Ni2PtAg3Bi6 (R-3)

Ni2PtAg3Bi6 was derived from PtAgBi2 (P-3m1; itself a constructed crystal) by replacing 66.7% of the Pt by Ni in an ordered pattern.

How was it computed?
Structure relaxed by r2SCAN in a DFT program. Relaxed separately: the hybrid HSEsol, PBEsol and the machine-learned potential PET-OMat-S.

Computing times, on virtual CPUs of a shared AMD EPYC server
Method | k-points | One run
r2SCAN | 5×5×5 | 1.7 min on 1 CPU
PBEsol | 5×5×5 | 58 s on 1 CPU
r2SCAN+rVV10 | 5×5×5 | 60 s on 1 CPU
HSEsol | 5×5×5 | 77 s on 8 CPUs
PET-OMat-S | n/a | under 1 s on 1 CPU
One run is the wall time to compute the 12-atom cell from scratch, at fixed geometry with those k-points, plus any analysis of its bands, orbitals and charges, which differs between methods.

The properties listed below are for a state with no moment on Ni. HSEsol tends to make a metal's bands too wide and its moments too large, so a GGA is often nearer to measurement. HSEsol is HSE06's screened hybrid on PBEsol in place of PBE. The density of states is a broadened average over interpolated bands, and can be 20% or more from the value at the Fermi level itself.

Where are the atoms?
data_Ni2PtAg3Bi6
_symmetry_space_group_name_H-M 'R-3'
_symmetry_Int_Tables_number 148
_cell_length_a 7.542
_cell_length_b 7.542
_cell_length_c 16.996
_cell_angle_alpha 90
_cell_angle_beta 90
_cell_angle_gamma 120
loop_
_atom_site_label
_atom_site_fract_x
_atom_site_fract_y
_atom_site_fract_z
Ag1 0 0 0
Ag2 0 0 0.3325
Ni1 0 0 0.167
Pt1 0 0 0.5
Bi1 0.3338 0.0108 0.2356

What does the calculation predict?
Property | r2SCAN | HSEsol | PBEsol | PET-OMat-S
Formation energy (eV/atom) | −0.014 | n/a | −0.048 | −0.035
Volume per atom (Å³) | 23.26 | 22.34 | 22.58 | 23.95
Bulk modulus (GPa) | n/a | n/a | 85 | 66
Density of states within 0.4 eV of E_F (states/eV per atom) | 0.37 | 0.30 | 0.41 | n/a
Shear modulus (GPa) | n/a | n/a | 26 | 22
Debye temperature from elasticity (K) | n/a | n/a | 178 | 164

It has no band gap in r2SCAN, and the states at the Fermi level are mainly Bi p and Ni d. It has none in HSEsol either.

What is known of its stability?
At 0 K, r2SCAN finds no imaginary vibration at the zone centre.